Relaxed structures: P6/mmm YCu5(0001) on I41/amd YPO4(110)

4 cells of YCu5(0001) on 3 of YPO4(110), with [2-1-10] along [1-10]; the film is strained by +4.4% and −2.9% in the plane and −0.2% along its normal. The learned potential PET-MAD placed the film on the substrate, for up to three pairs of terminations. DFT then relaxed up to 6 Å on each side of the interface, with the rest of the substrate held and the rest of the film rigid, and the same atoms of each slab alone.

The strained slab of P6/mmm YCu5(0001) alone (60 Cu and 12 Y atoms), relaxed in r2SCAN+rVV10:
72
Lattice="-8.2444 5.1166 0 -0.641 -10.2332 0 0 0 23.04" pbc="T T F"
Cu -1.065 -6.266 6.573
Cu -2.444 -3.826 6.574
Cu -5.184 -3.705 6.573
Cu -6.564 -1.268 6.574
Cu -0.741 -1.148 6.573
Cu -2.121 1.292 6.574
Cu -4.866 1.41 6.573
Cu -6.246 3.847 6.574
Y -3.975 -6.325 6.706
Y -8.096 -3.766 6.706
Y -3.653 -1.207 6.706
Y -7.777 1.349 6.706
Cu -1.913 -7.604 8.543
Cu -6.036 -5.045 8.542
Cu -1.593 -2.487 8.543
Cu -5.715 0.071 8.543
Cu -1.753 -5.045 8.57
Cu -3.814 -3.766 8.58
Cu -5.876 -2.487 8.571
Cu -7.937 -1.208 8.578
Cu -1.433 0.071 8.57
Cu -3.494 1.351 8.579
Cu -5.554 2.63 8.571
Cu -7.616 3.909 8.58
Y -3.974 -6.324 10.542
Y -8.097 -3.766 10.542
Y -3.654 -1.208 10.542
Y -7.776 1.351 10.542
Cu -2.711 -8.889 10.56
Cu -6.832 -6.33 10.56
Cu -1.116 -6.318 10.56
Cu -5.239 -3.761 10.56
Cu -2.39 -3.772 10.56
Cu -6.513 -1.214 10.56
Cu -0.796 -1.202 10.56
Cu -4.917 1.356 10.56
Cu -1.752 -5.045 12.544
Cu -3.814 -3.767 12.543
Cu -5.874 -2.486 12.544
Cu -7.936 -1.208 12.543
Cu -1.431 0.072 12.544
Cu -3.493 1.35 12.543
Cu -5.553 2.63 12.544
Cu -7.616 3.908 12.543
Cu -1.914 -7.603 12.556
Cu -6.036 -5.045 12.556
Cu -1.593 -2.487 12.556
Cu -5.716 0.071 12.556
Cu -2.734 -8.924 14.527
Cu -6.856 -6.365 14.527
Cu -1.093 -6.283 14.526
Cu -2.413 -3.807 14.527
Cu -5.215 -3.724 14.526
Cu -6.535 -1.249 14.527
Cu -0.773 -1.166 14.526
Cu -4.895 1.392 14.526
Y -3.975 -6.326 14.594
Y -8.098 -3.768 14.594
Y -3.655 -1.209 14.594
Y -7.777 1.349 14.594
Cu -1.918 -7.602 16.412
Cu -6.04 -5.044 16.412
Cu -1.598 -2.486 16.412
Cu -5.72 0.073 16.412
Cu -1.752 -5.045 16.482
Cu -3.817 -3.773 16.483
Cu -5.875 -2.486 16.482
Cu -7.939 -1.214 16.483
Cu -1.432 0.072 16.482
Cu -3.496 1.344 16.483
Cu -5.554 2.63 16.482
Cu -7.618 3.902 16.483

The interface (60 Cu, 96 O, 24 P and 36 Y atoms), relaxed in r2SCAN+rVV10:
216
Lattice="-8.2444 5.1166 0 -0.641 -10.2332 0 0 0 44.8" pbc="T T F"
O -1.847 -8.982 7.106
O -1.956 -6.378 7.095
O -4.382 -3.865 7.106
O -4.491 -1.261 7.095
O -6.916 1.251 7.106
O -7.025 3.856 7.095
P -1.908 -7.677 7.898
P -4.442 -2.561 7.898
P -6.977 2.556 7.898
Y -6.034 -5.118 8.102
Y -0.324 -5.118 8.102
Y -2.859 -0.002 8.102
O -3.186 -7.953 8.789
O -0.639 -7.395 8.801
O -5.72 -2.836 8.789
O -3.174 -2.278 8.801
O -8.255 2.28 8.789
O -5.708 2.838 8.801
O -4.422 -5.461 9.617
O -7.645 -4.77 9.612
O -1.935 -4.77 9.612
O -6.956 -0.344 9.617
O -1.246 -0.344 9.617
O -4.47 0.347 9.612
Y -7.298 -2.558 10.429
Y -1.588 -2.558 10.429
Y -4.122 2.558 10.429
P -3.177 -5.116 10.458
P -5.711 0.001 10.458
P -0.001 0.001 10.458
O -0.849 -8.969 11.307
O -2.967 -6.381 11.303
O -3.383 -3.853 11.307
O -5.501 -1.264 11.303
O -5.918 1.264 11.307
O -8.035 3.852 11.303
O -5.816 -6.378 12.025
O -6.244 -3.856 12.024
O -0.534 -3.856 12.024
O -8.351 -1.262 12.025
O -2.641 -1.262 12.025
O -3.069 1.261 12.024
Y -1.908 -7.675 12.881
P -6.03 -5.117 12.881
P -0.321 -5.117 12.881
Y -4.443 -2.558 12.881
P -2.855 0 12.881
Y -6.977 2.558 12.881
O -7.258 -5.481 13.732
O -1.548 -5.481 13.732
O -4.803 -4.753 13.732
O -4.082 -0.364 13.732
O -7.337 0.364 13.732
O -1.628 0.364 13.732
O -3.536 -7.311 14.456
O -8.525 -2.922 14.456
O -2.815 -2.922 14.456
O -6.07 -2.194 14.456
O -0.36 -2.194 14.456
O -5.35 2.194 14.456
Y -3.175 -5.117 15.306
P -7.298 -2.558 15.306
P -1.588 -2.558 15.306
Y -5.71 0 15.306
Y 0 0 15.306
P -4.122 2.558 15.306
O -4.982 -6.413 16.157
O -7.079 -3.82 16.157
O -1.369 -3.82 16.157
O -7.516 -1.297 16.157
O -1.806 -1.297 16.157
O -3.904 1.297 16.157
O -1.69 -8.936 16.881
O -2.127 -6.413 16.881
O -4.224 -3.82 16.881
O -4.661 -1.297 16.881
O -6.759 1.297 16.881
O -7.196 3.82 16.881
P -1.908 -7.675 17.732
Y -6.03 -5.117 17.732
Y -0.321 -5.117 17.732
P -4.443 -2.558 17.732
Y -2.855 0 17.732
P -6.977 2.558 17.732
O -3.136 -8.039 18.583
O -0.681 -7.311 18.583
O -5.67 -2.922 18.583
O -3.215 -2.194 18.583
O -8.205 2.194 18.583
O -5.75 2.922 18.583
O -4.403 -5.481 19.307
O -7.658 -4.753 19.307
O -1.948 -4.753 19.307
O -6.937 -0.364 19.307
O -1.228 -0.364 19.307
O -4.482 0.364 19.307
P -3.175 -5.117 20.158
Y -7.298 -2.558 20.158
Y -1.588 -2.558 20.158
P -5.71 0 20.158
P 0 0 20.158
Y -4.122 2.558 20.158
O -0.858 -8.968 21.006
O -2.955 -6.383 21.005
O -3.395 -3.854 21.012
O -5.489 -1.265 21.007
O -5.931 1.265 21.008
O -8.025 3.854 21.009
O -3.082 1.252 21.746
O -5.797 -6.375 21.756
O -6.258 -3.853 21.759
O -0.549 -3.853 21.756
O -8.334 -1.257 21.755
O -2.624 -1.27 21.761
Y -1.906 -7.677 22.572
P -6.027 -5.115 22.612
P -0.321 -5.114 22.613
Y -4.441 -2.554 22.594
P -2.857 -0.004 22.611
Y -6.982 2.558 22.587
O -7.258 -5.496 23.459
O -1.552 -5.491 23.461
O -4.802 -4.731 23.467
O -4.092 -0.38 23.455
O -7.34 0.382 23.468
O -1.625 0.377 23.457
O -3.516 -7.285 24.117
O -5.369 2.156 24.148
O -8.547 -2.945 24.152
O -2.84 -2.941 24.203
O -0.347 -2.17 24.175
O -6.07 -2.132 24.156
Y -8.871 -5.116 25.026
Y -3.17 -5.12 25.038
P -7.31 -2.541 24.996
P -1.587 -2.549 25.035
P -4.103 2.531 24.965
Y -5.72 0.002 25.057
O -4.974 -6.441 25.81
O -7.049 -3.81 25.823
O -1.804 -1.26 25.84
O -3.841 1.248 25.761
O -1.352 -3.815 25.866
O -7.559 -1.295 25.861
Cu -0.55 -6.75 27.684
Cu -0.411 -4.078 27.712
Cu -2.248 -0.424 27.693
Cu -4.403 0.869 27.734
Cu -4.859 -6.621 27.817
Cu -4.465 -4.068 27.845
Cu -6.667 -3.067 27.761
Cu -4.511 -1.617 27.844
Cu -6.401 2.179 27.807
Cu -8.248 3.656 27.835
Cu -0.726 -9.248 27.926
Cu -2.57 -5.488 27.933
Y -2.687 -7.947 29.603
Y -6.468 -0.269 29.554
Y -6.941 -5.475 29.731
Cu -1.038 -5.417 29.738
Y -2.483 -2.922 29.734
Cu -8.05 -2.781 29.741
Cu -3.594 -0.259 29.716
Cu -7.877 2.199 29.742
Cu -4.902 2.255 29.73
Cu -4.082 -5.462 29.799
Cu -5.372 -2.918 29.766
Cu -0.955 -0.372 29.762
Cu -0.698 -9.263 31.702
Cu -0.519 -6.71 31.737
Cu -2.575 -5.434 31.706
Cu -4.648 -4.147 31.741
Cu -4.494 -1.588 31.698
Cu -0.214 -1.603 31.722
Cu -4.332 0.958 31.718
Cu -6.389 2.241 31.704
Cu -4.807 -6.728 31.768
Cu -0.356 -4.161 31.758
Cu -6.717 -2.877 31.764
Cu -2.28 -0.318 31.763
Y -2.752 -7.993 33.694
Cu -1.177 -5.456 33.729
Y -6.874 -5.435 33.694
Cu -4.005 -5.412 33.728
Cu -8.127 -2.854 33.728
Cu -5.299 -2.898 33.729
Y -2.431 -2.877 33.694
Y -6.553 -0.319 33.694
Cu -3.685 -0.296 33.728
Cu -0.856 -0.339 33.729
Cu -4.978 2.219 33.729
Cu -7.807 2.262 33.728
Cu -0.69 -9.271 35.733
Cu -4.812 -6.713 35.733
Cu -0.529 -6.712 35.721
Cu -2.59 -5.434 35.72
Cu -4.652 -4.154 35.721
Cu -0.37 -4.154 35.733
Cu -6.713 -2.875 35.72
Cu -4.492 -1.596 35.733
Cu -0.209 -1.595 35.721
Cu -2.27 -0.317 35.72
Cu -4.331 0.963 35.721
Cu -6.392 2.241 35.72
Y -2.754 -7.994 37.515
Y -6.876 -5.436 37.515
Y -2.433 -2.878 37.515
Y -6.555 -0.319 37.515
Cu -1.209 -5.506 37.736
Cu -3.975 -5.364 37.732
Cu -5.331 -2.948 37.736
Cu -8.098 -2.805 37.732
Cu -0.888 -0.39 37.736
Cu -3.655 -0.247 37.732
Cu -5.011 2.169 37.736
Cu -7.777 2.311 37.732

The strained slab of P6/mmm YCu5(0001) alone (60 Cu and 12 Y atoms), relaxed in r2SCAN+rVV10:
72
Lattice="-8.2444 5.1166 0 -0.641 -10.2332 0 0 0 23.04" pbc="T T F"
Cu -0.687 -9.274 6.592
Cu -4.809 -6.716 6.592
Cu -0.527 -6.716 6.552
Cu -2.588 -5.437 6.551
Cu -4.649 -4.158 6.552
Cu -0.367 -4.158 6.592
Cu -6.711 -2.878 6.551
Cu -4.489 -1.599 6.592
Cu -0.207 -1.599 6.552
Cu -2.268 -0.32 6.551
Cu -4.329 0.959 6.552
Cu -6.39 2.238 6.551
Y -2.748 -7.994 8.385
Y -6.87 -5.436 8.385
Y -2.428 -2.878 8.385
Y -6.55 -0.319 8.385
Cu -1.179 -5.452 8.507
Cu -3.998 -5.42 8.507
Cu -8.12 -2.862 8.507
Cu -5.301 -2.894 8.507
Cu -3.677 -0.304 8.507
Cu -0.858 -0.336 8.507
Cu -4.98 2.223 8.507
Cu -7.799 2.255 8.507
Cu -0.687 -9.274 10.476
Cu -4.809 -6.715 10.476
Cu -0.527 -6.715 10.48
Cu -2.588 -5.436 10.486
Cu -4.649 -4.157 10.48
Cu -0.366 -4.157 10.476
Cu -6.71 -2.878 10.486
Cu -4.488 -1.599 10.476
Cu -0.206 -1.598 10.48
Cu -2.267 -0.319 10.486
Cu -4.328 0.96 10.48
Cu -6.389 2.239 10.486
Y -2.748 -7.995 12.44
Y -6.87 -5.437 12.44
Y -2.427 -2.878 12.44
Y -6.55 -0.32 12.44
Cu -1.173 -5.457 12.475
Cu -4.001 -5.414 12.474
Cu -8.123 -2.856 12.474
Cu -5.295 -2.899 12.475
Cu -3.681 -0.297 12.474
Cu -0.853 -0.341 12.475
Cu -4.975 2.217 12.475
Cu -7.803 2.261 12.474
Cu -0.687 -9.273 14.479
Cu -4.809 -6.714 14.479
Cu -0.526 -6.714 14.467
Cu -2.587 -5.435 14.466
Cu -4.648 -4.155 14.467
Cu -0.366 -4.156 14.479
Cu -6.709 -2.877 14.466
Cu -4.488 -1.598 14.479
Cu -0.205 -1.597 14.467
Cu -2.266 -0.318 14.466
Cu -4.328 0.961 14.467
Cu -6.388 2.24 14.466
Y -2.75 -7.996 16.261
Y -6.872 -5.438 16.261
Y -2.43 -2.879 16.261
Y -6.552 -0.321 16.261
Cu -1.205 -5.508 16.482
Cu -3.972 -5.365 16.479
Cu -5.327 -2.95 16.482
Cu -8.094 -2.807 16.479
Cu -0.885 -0.391 16.482
Cu -3.651 -0.248 16.479
Cu -5.007 2.167 16.482
Cu -7.773 2.31 16.479
